Relaxed structures: Fm-3m KI(100) on Fd-3m C(100)

1 cell of KI(100) on 4 of C(100), with [01-1] along [011]; the film is strained by +1.5% and +1.5% in the plane and −0.1% along its normal. The learned potential PET-MAD placed the film on the substrate, for up to three pairs of terminations. DFT then relaxed up to 6 Å on each side of the interface, with the rest of the substrate held and the rest of the film rigid, and the same atoms of each slab alone.

The strained slab of Fm-3m KI(100) alone (6 I and 6 K atoms), relaxed in r2SCAN+rVV10:
12
Lattice="5.0329 0 0 0 5.0329 0 0 0 30.72" pbc="T T F"
I 2.748 4.76 6.598
K 0.233 2.242 6.66
I 0.23 2.24 10.123
K 2.748 4.755 10.099
K 0.229 2.233 13.606
I 2.745 4.75 13.606
I 0.229 2.233 17.111
K 2.745 4.75 17.111
K 0.24 2.243 20.62
I 2.741 4.75 20.605
I 0.23 2.234 24.122
K 2.748 4.752 24.085
